Relaxed surfaces of LaSnSb3Ti3 (Fmmm)

Miller indices refer to the conventional cell with roughly a = 5.8 Å, b = 10.2 Å, c = 24.4 Å. A slab's termination, or an adsorbate's site, needn't be the most stable one. Unless it was free, the lattice is the bulk crystal's, which may come from another functional.

A (001) slab (2 La, 6 Sb, 2 Sn and 6 Ti atoms), relaxed in r2SCAN:
16
Lattice="5.9109 0 0 2.9554 5.1279 0 0 0 25.0972" pbc="T T F"
La 0 0 7.872
Sb 2.955 1.709 8.077
Sb 5.911 3.419 8.077
Ti 2.955 0 10.306
Ti 1.478 2.564 10.306
Ti 4.433 2.564 10.306
Sn 0 0 11.038
Sb 2.955 1.708 12.549
Sb 5.911 3.42 12.549
Sn 0 0 14.059
Ti 2.955 0 14.791
Ti 1.478 2.564 14.791
Ti 4.433 2.564 14.791
Sb 2.955 1.709 17.021
Sb 5.911 3.419 17.021
La 0 0 17.226

A (131) slab (8 La, 24 Sb, 8 Sn and 24 Ti atoms), relaxed in r2SCAN:
64
Lattice="10.2424 0 0 2.5584 12.3116 0 0 0 26.8684" pbc="T T F"
Ti 2.342 2.156 8.068
Ti 7.746 2.32 8.115
Sb 5.84 8.167 8.207
Sb 9.58 7.917 8.495
La 2.703 7.677 8.704
Sb 9.323 12.269 8.695
Sb 6.035 12.244 8.83
Ti 7.714 9.927 8.879
Sn 2.596 10.857 9.143
Sb 3.255 4.404 9.179
Ti 5.102 2.266 9.324
Sn 10.193 1.526 9.36
Sb 6.873 4.481 9.403
La 10.241 4.75 9.762
Ti 5.153 9.914 10.193
Ti 10.257 10.029 10.17
Ti 7.637 1.923 10.708
Ti 2.553 2.003 10.713
La 7.664 7.264 11.324
Sb 11.053 7.556 11.376
Sb 4.333 7.554 11.509
Ti 2.561 9.661 11.836
Sn 7.713 10.435 11.78
Sb 4.234 11.918 11.955
Sb 11.107 11.917 12.044
Sn 5.107 1.156 12.084
Ti 10.223 1.897 12.309
La 5.07 4.372 12.339
Sb 8.468 4.097 12.406
Sb 1.729 4.081 12.513
Ti 10.276 9.475 13.217
Ti 5.129 9.589 13.247
Ti 2.564 1.655 13.621
Ti 7.659 1.77 13.652
Sb 5.964 7.164 14.356
La 2.623 6.873 14.529
Sb 9.467 7.148 14.462
Ti 7.712 9.348 14.559
Sn 2.586 10.089 14.785
Sb 9.386 11.639 14.825
Sb 6.018 11.638 14.914
Ti 5.132 1.584 15.032
Sn 10.223 0.81 15.088
Sb 3.36 3.691 15.36
Sb 6.883 3.689 15.492
La 10.271 3.981 15.544
Ti 5.14 9.241 16.156
Ti 10.298 9.322 16.161
Ti 7.678 1.215 16.699
Ti 2.54 1.331 16.675
La 7.695 6.495 17.107
Sb 11.062 6.764 17.466
Ti 2.591 8.979 17.544
Sn 7.743 9.718 17.508
Sn 5.097 0.388 17.725
Sb 4.438 6.84 17.689
Ti 10.222 1.317 17.989
Sb 4.216 11.312 18.038
La 4.99 3.568 18.164
Sb 11.171 11.287 18.173
Sb 8.355 3.327 18.373
Sb 1.853 3.077 18.661
Ti 10.19 8.925 18.754
Ti 5.351 9.088 18.8

A (110) slab (8 La, 24 Sb, 8 Sn and 24 Ti atoms), relaxed in r2SCAN:
64
Lattice="5.9186 0 0 0 24.4448 0 0 0 25.0834" pbc="T T F"
Sb 5.832 0 7.488
Sb 0.017 4.278 8.124
Sb 0.017 20.166 8.124
Sn 1.495 10.565 8.621
Sn 1.495 13.88 8.621
La 1.52 7.278 8.776
Ti 4.459 10.007 8.777
Ti 4.459 14.437 8.777
La 1.52 17.167 8.776
Ti 1.338 1.905 8.916
Ti 4.506 1.996 8.917
Ti 4.506 22.449 8.917
Ti 1.338 22.539 8.916
Sb 2.873 4.242 9.307
Sb 2.873 20.203 9.307
Sb 2.959 0 9.934
Sb 4.491 7.655 10.139
Sb 4.491 16.79 10.139
Sb 4.419 12.222 10.256
Ti 2.98 9.903 11.123
Ti 5.905 9.974 11.106
Ti 2.98 14.542 11.123
Ti 5.905 14.471 11.106
La 0.038 4.712 11.386
La 0.038 19.733 11.386
Sn 5.893 1.521 11.484
Ti 2.938 2.306 11.471
Ti 2.938 22.138 11.471
Sn 5.893 22.924 11.484
Sb 1.52 12.222 11.888
Sb 1.431 7.691 12.014
Sb 1.431 16.754 12.014
Sb 3.012 4.531 13.069
Sb 3.012 19.913 13.069
Sb 2.923 0 13.195
Ti 1.505 9.916 13.612
Sn 4.468 10.702 13.599
Sn 4.468 13.743 13.599
Ti 1.505 14.529 13.612
La 4.405 7.51 13.697
La 4.405 16.934 13.697
Ti 4.456 2.248 13.977
Ti 1.463 2.32 13.96
Ti 1.463 22.125 13.96
Ti 4.456 22.196 13.977
Sb 0.024 0 14.828
Sb 5.87 4.567 14.944
Sb 5.87 19.878 14.944
Sb 1.484 12.222 15.149
Sb 1.57 7.98 15.776
Sb 1.57 16.464 15.776
Ti 5.855 10.227 16.166
Ti 3.105 10.317 16.167
Ti 3.105 14.128 16.167
Ti 5.855 14.218 16.166
Ti 5.903 2.215 16.307
La 2.923 4.945 16.308
La 2.923 19.5 16.308
Ti 5.903 22.23 16.307
Sn 2.947 1.657 16.463
Sn 2.947 22.788 16.463
Sb 4.426 7.944 16.96
Sb 4.426 16.501 16.96
Sb 4.529 12.222 17.595

A (111) slab (6 La, 18 Sb, 6 Sn and 18 Ti atoms), relaxed in r2SCAN:
48
Lattice="5.9186 0 0 1.4758 12.4877 0 0 0 30.0591" pbc="T T F"
Sn 2.977 2.782 7.952
Ti 5.943 3.059 8.114
Sb 1.521 8.758 8.436
La 3.048 5.852 8.595
Sb 5.821 0.568 8.944
Sb 4.376 8.5 9.843
Ti 6 10.71 9.758
Ti 2.857 10.819 9.781
Sb 6.009 5.13 9.889
Ti 1.449 2.593 10.365
Ti 4.457 2.727 10.421
Sb 3.016 0.313 10.804
La 1.502 7.827 11.644
Sb 2.888 4.698 11.684
Ti 4.427 10.219 12.105
Sn 1.467 10.972 12.305
Sn 5.922 1.483 12.815
Ti 2.964 2.202 12.922
La 5.901 4.646 13.431
Sb 4.488 7.74 13.359
Sb 4.398 12.134 14.152
Ti 2.959 9.724 14.639
Ti 5.913 9.812 14.656
Sb 1.428 7.424 14.994
Sb 3.015 4.014 15.065
Ti 4.449 1.626 15.403
Ti 1.484 1.714 15.42
Sb 1.52 11.791 15.907
La 4.46 6.791 16.628
Sb 5.873 3.698 16.701
Ti 1.479 9.236 17.137
Sn 4.44 9.954 17.245
Sn 2.975 0.466 17.754
Ti 5.934 1.219 17.954
La 2.941 3.611 18.415
Sb 1.555 6.739 18.375
Sb 1.426 11.125 19.255
Ti 5.904 8.711 19.638
Ti 2.994 8.844 19.694
Sb 5.986 2.938 20.216
Sb 4.352 6.307 20.17
Ti 1.586 0.619 20.279
Ti 4.361 0.727 20.302
Sb 4.541 10.869 21.115
La 1.395 5.585 21.464
Sb 2.921 2.679 21.623
Ti 4.418 8.379 21.945
Sn 1.466 8.656 22.107

A (021) slab (10 La, 30 Sb, 10 Sn and 30 Ti atoms), relaxed in r2SCAN:
80
Lattice="5.9109 0 0 2.9554 24.9769 0 0 0 27.6189" pbc="T T F"
Sb 5.911 12.361 7.494
La 5.911 4.979 8.241
Sb 5.911 20.37 8.223
Sn 5.911 1.67 8.528
Ti 4.476 14.492 8.549
Ti 7.346 14.492 8.549
Sb 2.955 16.811 8.477
Ti 2.955 2.058 8.566
Sb 5.911 8.227 8.812
Ti 1.383 10.595 9.221
Ti 4.528 10.595 9.221
Ti 5.911 22.872 9.247
Sb 2.955 4.663 9.317
Sn 2.955 23.577 9.294
La 2.955 20.356 9.667
Sb 2.955 12.696 9.834
Sb 2.955 8.465 10.247
La 5.911 17.642 10.251
Sb 2.955 0.301 10.568
Ti 1.502 2.734 10.856
Ti 4.409 2.734 10.856
Ti 2.955 15.215 10.931
Sn 5.911 14.54 11.083
Sb 5.911 20.857 11.266
Sb 5.911 5.078 11.365
Sn 5.911 11.549 11.672
Ti 2.955 10.822 11.835
Ti 4.454 23.204 11.826
Ti 7.368 23.204 11.826
Sb 2.955 17.795 11.943
Sb 5.911 0.663 12.079
La 5.911 8.391 12.194
La 2.955 5.734 12.693
Sb 2.955 13.373 13.049
Sb 2.955 21.24 13.111
Ti 4.419 15.813 13.336
Ti 7.403 15.813 13.336
Ti 5.911 3.197 13.37
Sn 2.955 2.586 13.484
Sb 2.955 8.91 13.841
Sb 5.911 18.172 13.778
Sn 5.911 24.497 14.135
Ti 2.955 23.885 14.249
Ti 1.463 11.27 14.283
Ti 4.447 11.27 14.283
Sb 5.911 5.842 14.508
Sb 5.911 13.71 14.57
La 5.911 21.348 14.926
La 2.955 18.692 15.425
Sb 5.911 1.442 15.54
Sb 5.911 9.288 15.676
Ti 1.499 3.879 15.793
Ti 4.412 3.879 15.793
Ti 5.911 16.261 15.784
Sn 2.955 15.533 15.946
Sb 2.955 22.004 16.254
Sb 2.955 6.225 16.353
Sn 2.955 12.542 16.536
Ti 5.911 11.867 16.688
Ti 4.457 24.349 16.763
Ti 7.365 24.349 16.763
Sb 2.955 1.804 17.051
La 2.955 9.44 17.368
Sb 5.911 18.617 17.372
Sb 5.911 14.387 17.785
La 5.911 6.727 17.952
Sn 5.911 3.505 18.325
Sb 5.911 22.42 18.302
Ti 2.955 4.211 18.371
Ti 4.338 16.487 18.397
Ti 7.483 16.487 18.397
Sb 2.955 18.856 18.807
Ti 2.955 0.048 19.053
Sn 5.911 0.435 19.09
Sb 5.911 10.271 19.142
Ti 1.52 12.591 19.07
Ti 4.391 12.591 19.07
Sb 2.955 6.712 19.396
La 2.955 22.103 19.378
Sb 2.955 14.722 20.125

A (100) slab (8 La, 24 Sb, 8 Sn and 24 Ti atoms), relaxed in r2SCAN:
64
Lattice="10.2557 0 0 5.1279 12.2224 0 0 0 27.4618" pbc="T T F"
Ti 2.798 2.171 8.165
Ti 12.586 10.052 8.165
Sb 8.414 0.081 9.086
Sb 11.976 4.416 9.094
Sb 3.407 7.806 9.094
Sb 6.969 12.141 9.086
Sb 8.626 4.317 9.195
Sb 6.757 7.905 9.195
Ti 10.296 2.099 9.394
La 5.238 4.826 9.388
La 10.146 7.396 9.388
Ti 5.087 10.124 9.394
Sn 5.166 1.544 9.471
Sn 10.217 10.678 9.471
Ti 2.549 2.223 10.803
Ti 7.727 2.239 10.757
Ti 7.657 9.983 10.757
Ti 12.834 10 10.803
Sb 3.514 4.477 12.223
Sb 6.796 4.469 12.227
La 10.279 4.738 12.188
La 5.105 7.485 12.188
Sb 11.869 7.746 12.223
Sb 8.588 7.753 12.227
Sb 3.362 0.003 12.305
Sn 10.241 1.525 12.255
Ti 5.154 2.18 12.326
Ti 10.23 10.042 12.326
Sn 5.143 10.697 12.255
Sb 12.022 12.219 12.305
Ti 2.572 2.32 13.729
Ti 7.7 2.32 13.733
Ti 7.684 9.903 13.733
Ti 12.812 9.903 13.729
Ti 10.282 2.18 15.136
Ti 5.102 10.042 15.136
Sb 8.489 0.003 15.157
Sn 5.113 1.525 15.206
Sb 8.642 4.477 15.239
Sb 11.923 4.469 15.235
Sb 6.742 7.746 15.239
Sb 3.46 7.753 15.235
Sn 10.271 10.697 15.206
Sb 6.894 12.219 15.157
La 5.151 4.738 15.274
La 10.233 7.485 15.274
Ti 2.599 2.239 16.704
Ti 7.677 2.223 16.658
Ti 7.707 10 16.658
Ti 12.785 9.983 16.704
Sn 10.294 1.544 17.991
Sn 5.089 10.678 17.991
Ti 5.168 2.099 18.068
La 10.366 4.826 18.074
La 5.018 7.396 18.074
Ti 10.215 10.124 18.068
Sb 3.498 4.317 18.267
Sb 11.885 7.905 18.267
Sb 3.286 0.081 18.375
Sb 6.848 4.416 18.368
Sb 8.535 7.806 18.368
Sb 12.097 12.141 18.375
Ti 7.926 2.171 19.297
Ti 7.458 10.052 19.297

A (153) slab (12 La, 36 Sb, 12 Sn and 36 Ti atoms), relaxed in r2SCAN:
96
Lattice="14.5128 0 0 -6.6823 13.5405 0 0 0 26.3898" pbc="T T F"
Sb 9.166 10.236 7.761
Sb 3.659 9.591 8.06
Sb 10.845 6.079 8.171
Sn 0.5 7.252 8.227
Ti 6.512 9.819 8.193
Ti 10.736 1.055 8.33
Ti 2.135 2.922 8.28
Sb 5.449 12.385 8.475
La -3.201 12.849 8.576
Sb 4.705 2.363 8.716
La -2.21 8.972 8.798
Sb -0.106 11.499 8.754
Ti -1.262 5.213 8.986
Ti 5.186 7.454 9.016
Ti 2.608 12.012 8.973
Sn 0.7 0.803 9.261
Sb 6.729 5.256 9.424
Sb 8.401 1.054 9.607
Ti 1.414 9.474 9.816
Ti 7.799 11.591 9.848
Sn 12.703 2.416 9.902
Ti 3.99 4.795 9.91
Sb 1.164 4.56 10.104
La 8.792 7.82 10.214
La 9.928 3.959 10.565
Sb 2.935 7.255 10.684
Ti 10.934 0.126 10.802
Ti 2.756 2.256 10.843
Sb -4.164 10.732 10.864
Sn 6.096 9.406 11.006
Sb -2.684 6.628 11.067
Ti 0.085 6.976 11.068
Sb 4.377 0.059 11.587
Sn 3.502 10.863 11.613
La 6.352 2.776 11.743
Ti 5.471 6.536 11.712
Sb -0.749 9.503 11.766
Ti -5.066 13.187 11.816
Ti -1.03 4.493 11.911
Sb 6.649 12.924 12.042
La 0.781 12.443 12.216
Sb 0.586 2.224 12.566
Sb 7.962 5.686 12.666
Ti 8.302 10.693 12.714
Sb 9.492 1.57 12.818
Ti 12.29 1.936 12.806
Sn 3.713 4.313 12.8
Ti 1.743 8.675 12.753
Ti 3.072 1.443 13.637
Sn 1.101 5.804 13.589
Ti 7.038 8.181 13.584
Sb 9.835 8.547 13.572
Sb 11.365 4.431 13.724
Ti 4.344 12.965 13.675
Sb 4.228 7.893 13.824
La -2.649 11.214 14.174
Sb 5.996 10.733 14.348
Ti 5.845 5.625 14.479
Sb 5.564 0.614 14.624
La -1.538 7.341 14.647
Ti 3.199 10.471 14.574
Ti -0.656 3.581 14.678
Sb 0.438 10.058 14.803
Sn -5.369 12.795 14.777
Ti 4.73 3.141 15.322
Sb 7.499 3.489 15.323
Sn 13.232 0.711 15.384
Ti 2.059 7.861 15.547
Sb 2.297 12.925 15.525
Ti 8.393 9.991 15.587
Sb 1.88 2.862 15.706
La 9.4 6.158 15.825
La 10.536 2.297 16.176
Sb 3.651 5.557 16.285
Ti 0.825 5.322 16.48
Sn 6.625 7.702 16.488
Ti 4.847 12.066 16.542
Ti 3.401 0.643 16.574
Sb -3.586 9.063 16.783
Sb -1.914 4.862 16.966
Sn 4.115 9.314 17.129
Ti -0.371 2.663 17.374
Ti 6.077 4.905 17.404
Ti -4.476 11.646 17.417
La 7.025 1.145 17.591
Sb -1.762 12.159 17.636
Sb 0.11 7.754 17.674
La 1.333 10.809 17.813
Sb 7.197 11.273 17.915
Ti 2.679 7.195 18.11
Ti 8.592 9.062 18.06
Ti 12.816 0.298 18.197
Sn 4.315 2.865 18.163
Sb 8.483 4.038 18.219
Sb 1.156 0.526 18.33
Sb 3.48 13.421 18.629

A (011) slab (6 La, 18 Sb, 6 Sn and 18 Ti atoms), relaxed in r2SCAN:
48
Lattice="5.9109 0 0 0 13.2545 0 0 0 29.4179" pbc="T T F"
Sb 0 2.704 8.019
Sn 2.955 5.898 8.385
Ti 0 5.423 8.46
Sb 2.955 12.682 8.873
Sb 0 8.043 8.998
La 2.955 2.872 9.449
Ti 1.437 10.46 9.364
Ti 4.474 10.46 9.364
La 0 0.363 10.461
Sb 2.955 8.605 10.739
Sb 0 3.775 10.795
Ti 1.452 6.22 10.822
Ti 4.459 6.22 10.822
Ti 2.955 11.333 11.519
Sn 0 10.711 11.846
Sb 2.955 0.803 12.115
Sb 2.955 4.544 12.52
Sn 0 7.869 12.95
Ti 2.955 7.268 13.207
Sb 0 1.514 13.812
Ti 1.477 12.397 13.854
Ti 4.434 12.397 13.854
Sb 2.955 9.963 13.957
La 0 4.931 14.253
La 2.955 2.372 15.164
Sb 0 10.595 15.461
Sb 2.955 5.789 15.606
Ti 1.478 8.16 15.564
Ti 4.432 8.16 15.564
Ti 0 0.035 16.211
Sn 2.955 12.688 16.468
Sb 0 2.759 16.898
Sb 0 6.5 17.303
Sn 2.955 9.847 17.571
Ti 0 9.225 17.899
Ti 1.503 1.083 18.596
Ti 4.408 1.083 18.596
Sb 2.955 3.528 18.623
Sb 0 11.952 18.679
La 2.955 6.94 18.957
La 0 4.431 19.969
Ti 1.519 10.098 20.054
Ti 4.392 10.098 20.054
Sb 2.955 12.514 20.42
Sb 0 7.875 20.545
Sn 0 1.405 21.032
Ti 2.955 1.88 20.958
Sb 2.955 4.599 21.399

A (023) slab (10 La, 30 Sb, 10 Sn and 30 Ti atoms), relaxed in r2SCAN:
80
Lattice="5.9109 0 0 2.9554 28.8826 0 0 0 27.5202" pbc="T T F"
Sb 2.955 28.863 7.612
Sn 2.955 22.144 8.318
Sb 5.911 18.939 8.457
Ti 5.911 21.675 8.47
Ti 4.452 26.759 8.48
Ti 7.37 26.759 8.48
Sb 5.911 24.337 8.567
La 2.955 1.179 9.073
Sb 2.955 15.889 9.837
La 2.955 19.35 9.877
Sb 2.955 25.18 10.189
Sn 2.955 9.105 10.333
Ti 2.955 28.012 10.445
Sb 5.911 1.896 10.548
Sb 5.911 5.888 10.527
Ti 5.911 8.652 10.51
Sb 5.911 11.322 10.598
Ti 4.503 13.781 10.656
Ti 7.319 13.781 10.656
Ti 4.462 22.85 10.679
Ti 7.359 22.85 10.679
Sn 5.911 27.444 10.868
Sb 5.911 20.435 11.053
La 5.911 17.006 11.16
La 2.955 6.336 11.949
Sb 2.955 2.862 12.001
Sb 2.955 12.146 12.247
Ti 1.468 0.548 12.549
Ti 4.443 0.548 12.549
Sn 5.911 24.836 12.47
Ti 2.955 14.95 12.643
Sb 2.955 21.478 12.635
Ti 1.456 9.793 12.687
Ti 4.455 9.793 12.688
Sb 2.955 17.727 12.844
Ti 2.955 24.269 12.866
Sb 5.911 7.4 13.1
Sn 5.911 14.436 13.054
Sb 2.955 27.055 13.067
La 5.911 3.97 13.228
La 5.911 22.181 14.292
Sb 5.911 18.751 14.42
Sn 5.911 11.715 14.467
Sb 5.911 27.978 14.453
Ti 2.955 1.883 14.654
Sb 2.955 8.425 14.677
Ti 4.454 16.358 14.833
Ti 7.367 16.358 14.833
Sb 2.955 4.674 14.885
Ti 2.955 11.202 14.877
Ti 4.443 25.603 14.971
Ti 7.379 25.603 14.971
Sn 5.911 1.316 15.051
Sb 2.955 14.006 15.273
Sb 2.955 23.289 15.519
La 2.955 19.815 15.571
La 5.911 9.146 16.36
Sb 5.911 5.716 16.467
Sn 2.955 27.59 16.652
Ti 1.449 3.301 16.841
Ti 4.462 3.301 16.841
Ti 1.408 12.37 16.864
Ti 4.503 12.37 16.864
Sb 5.911 14.829 16.923
Ti 5.911 17.499 17.01
Sb 5.911 20.263 16.993
Sb 5.911 24.255 16.972
Ti 5.911 27.022 17.075
Sn 2.955 17.046 17.187
Sb 2.955 0.971 17.331
La 2.955 6.802 17.644
Sb 2.955 10.263 17.683
La 2.955 24.973 18.447
Sb 5.911 1.814 18.953
Ti 4.414 28.275 19.041
Ti 7.408 28.275 19.041
Ti 5.911 4.476 19.051
Sb 5.911 7.212 19.064
Sn 2.955 4.008 19.202
Sb 5.911 26.171 19.909

A (115) slab (6 La, 18 Sb, 6 Sn and 18 Ti atoms), relaxed in r2SCAN:
48
Lattice="5.9186 0 0 1.4604 17.7004 0 0 0 28.0241" pbc="T T F"
Sb 4.361 16.132 7.748
La 1.473 14.532 8.843
Ti 4.458 0.204 9.118
Ti 1.445 0.271 9.172
Sb 5.801 2.61 9.703
Sn 2.895 4.629 10.073
Sb 4.443 13.447 10.104
Ti 5.793 5.21 10.43
Sb 5.67 7.901 10.732
Ti 4.431 16.158 10.685
Sb 2.985 1.254 11.201
Sb 1.546 12.202 11.22
Sn 1.463 16.625 11.228
Ti 1.374 3.318 12.126
La 2.839 6.999 12.136
La 4.595 10.725 12.071
Ti 4.42 3.419 12.245
Ti 2.972 14.308 12.373
Ti 5.921 14.293 12.359
Sb 5.915 5.544 13.234
Sb 4.431 16.489 13.446
Sn 5.893 1.106 13.504
Sb 1.611 9.655 13.664
Ti 2.932 1.561 14.006
Ti 1.495 12.435 14.018
Sb 2.817 4.341 14.36
Sn 4.453 12.89 14.52
Sb 1.457 15.208 14.579
Sb 4.431 8.452 14.791
Ti 2.916 17.389 15.651
Ti 5.885 17.403 15.665
Ti 5.926 10.577 15.779
La 1.588 6.998 15.888
Ti 3.053 10.678 15.898
La 5.751 3.271 15.953
Sb 2.881 1.794 16.804
Sb 1.443 12.742 16.823
Sn 4.425 15.072 16.796
Sb 4.676 6.096 17.292
Ti 1.457 15.538 17.339
Ti 4.553 8.786 17.594
Sb 5.903 0.549 17.92
Sn 1.532 9.368 17.951
Sb 4.545 11.386 18.321
Ti 2.982 13.725 18.853
Ti 5.888 13.792 18.906
La 4.415 17.164 19.182
Sb 1.526 15.564 20.276

A (112) slab (10 La, 30 Sb, 10 Sn and 30 Ti atoms), relaxed in r2SCAN:
80
Lattice="5.9186 0 0 -0.0154 26.5039 0 0 0 28.6453" pbc="T T F"
Sn 5.865 20.944 7.993
Ti 2.884 20.754 8.199
Sb 5.849 1.415 8.491
Sb 2.957 23.376 8.479
Ti 1.461 25.709 9.013
Ti 4.335 25.726 9
La 5.798 18.043 9.22
Sb 1.409 15.113 9.623
Sb 1.69 5.595 9.797
La 2.804 2.444 10.053
Sb 2.848 19.039 10.326
Ti 1.48 21.611 10.328
Sn 4.478 8.845 10.355
Ti 4.387 21.521 10.387
Sb 5.85 23.923 10.437
Ti 1.584 8.251 10.458
Sb 1.593 10.908 10.933
Sb 4.483 15.617 10.924
Ti 5.903 0.17 11.163
Ti 0.092 13.322 11.336
Ti 2.872 13.419 11.285
La 4.542 5.853 11.409
Sn 2.925 26.024 11.467
Sb 5.841 2.85 11.849
Sb 0.034 19.775 12.014
La 1.421 16.677 12.537
Sn 2.941 23.137 12.554
Ti 0.063 9.242 12.746
Sb 4.396 11.58 12.715
Ti 2.979 9.121 12.816
Ti 5.903 22.418 12.822
Sb 1.472 6.769 12.851
Sb 3.01 3.466 13.351
Ti 4.442 1.054 13.531
Ti 1.474 1.151 13.488
Ti 4.432 14.367 13.491
Sb 0.037 25.176 13.52
La 2.962 20.148 13.731
Sn 1.479 13.718 13.805
Sb 4.315 17.073 14.209
Sb 4.556 7.452 14.436
Sn 1.473 10.806 14.841
La 5.909 4.377 14.914
Ti 4.428 23.471 15.114
Sb 2.899 25.853 15.126
Ti 4.438 10.158 15.154
Ti 1.478 23.374 15.158
Sb 5.86 21.059 15.294
Ti 2.968 2.107 15.824
Ti 5.892 15.404 15.829
Sb 1.479 17.756 15.794
Sb 4.475 12.945 15.931
Ti 2.889 15.283 15.899
Sn 0.01 1.387 16.091
La 1.53 7.848 16.108
Sb 2.918 4.75 16.632
Sb 3.029 21.674 16.796
La 4.328 18.672 17.237
Sn 0.011 25.005 17.178
Ti 2.859 11.203 17.31
Ti 0.08 11.106 17.36
Ti 2.967 24.355 17.482
Sb 4.387 8.908 17.721
Sb 1.358 13.617 17.713
Sb 3.02 0.602 18.208
Ti 1.367 16.274 18.187
Ti 1.472 2.914 18.318
Ti 4.483 3.004 18.258
Sb 0.104 5.486 18.32
Sn 4.392 15.68 18.29
La 0.148 22.081 18.592
Sb 1.262 18.93 18.848
Sb 1.542 9.412 19.022
La 3.072 6.481 19.425
Ti 1.475 25.32 19.632
Ti 4.52 25.303 19.645
Sb 5.913 1.148 20.166
Sb 3.021 23.11 20.154
Ti 0.068 3.771 20.447
Sn 3.006 3.581 20.653

A (112) slab (10 La, 30 Sb, 10 Sn and 30 Ti atoms), relaxed in r2SCAN:
80
Lattice="5.9186 0 0 -0.0154 26.5039 0 0 0 27.0131" pbc="T T F"
Sb -0.011 24.933 7.536
Sb 2.924 2.905 7.572
Ti 1.41 0.708 8.208
Ti 4.462 0.697 8.217
Ti 4.455 14.418 8.164
Sn 1.493 13.906 8.306
Sb 4.391 17.071 8.527
La 2.786 20.113 8.481
Sb 4.729 7.536 8.777
La 5.733 4.357 9.127
Sb 5.766 21.241 9.177
Sn 1.528 11.042 9.539
Ti 4.495 23.675 9.603
Ti 4.532 10.04 9.713
Ti 1.368 23.588 9.651
Sb 2.904 25.821 9.904
Sb 1.535 17.666 10.169
Ti 2.945 2.078 10.343
Sb 4.507 12.806 10.316
Ti 3.013 15.286 10.336
Ti 5.889 15.378 10.298
La 1.58 7.952 10.503
Sn 5.903 1.456 10.605
Sb 2.862 4.816 10.864
Sb 2.979 21.778 11.183
La 4.476 18.644 11.593
Sn 5.897 25.079 11.834
Sb 1.435 13.57 11.95
Ti -0.003 11.099 12.101
Ti 2.988 11.214 12.081
Sb 4.403 8.756 12.156
Ti 2.943 24.332 12.227
Sb 0.035 5.487 12.355
Ti 1.481 3.042 12.602
Ti 4.421 3.127 12.562
Ti 1.473 16.345 12.632
Sb 2.996 0.644 12.769
Sn 4.431 15.688 12.909
La -0.005 22.123 13.007
Sb 1.402 19.071 13.331
Sb 1.534 9.412 13.682
La 2.942 6.36 14.007
Sn 4.424 12.795 14.104
Sb 5.875 1.335 14.244
Ti 1.463 12.138 14.381
Ti 1.455 25.441 14.411
Ti 4.434 25.356 14.451
Sb 2.901 22.996 14.658
Ti 5.912 4.151 14.786
Ti 5.867 17.269 14.933
Ti 2.94 17.384 14.913
Sb 4.452 19.727 14.857
Sb 1.501 14.912 15.063
Sn 2.957 3.404 15.18
La 4.379 9.839 15.42
Sb 5.876 6.704 15.83
Sb 0.074 23.667 16.149
Sn 2.967 0.523 16.408
La 1.357 20.531 16.51
Ti 2.966 13.105 16.715
Ti 5.842 13.197 16.677
Sb 4.348 15.676 16.697
Ti -0.009 26.405 16.67
Sb 1.402 10.817 16.844
Sb 0.032 2.662 17.109
Ti 4.323 18.443 17.3
Ti 4.36 4.808 17.41
Ti 1.568 4.895 17.362
Sn 1.408 17.44 17.474
Sb 3.089 7.242 17.836
La 3.122 24.126 17.887
Sb 4.125 20.947 18.236
La 0.15 8.37 18.532
Sb 4.463 11.412 18.486
Sn 1.443 14.577 18.707
Ti 1.542 1.271 18.806
Ti 4.408 1.283 18.796
Ti 4.4 14.065 18.849
Sb 0.012 25.578 19.441
Sb 2.948 3.549 19.477
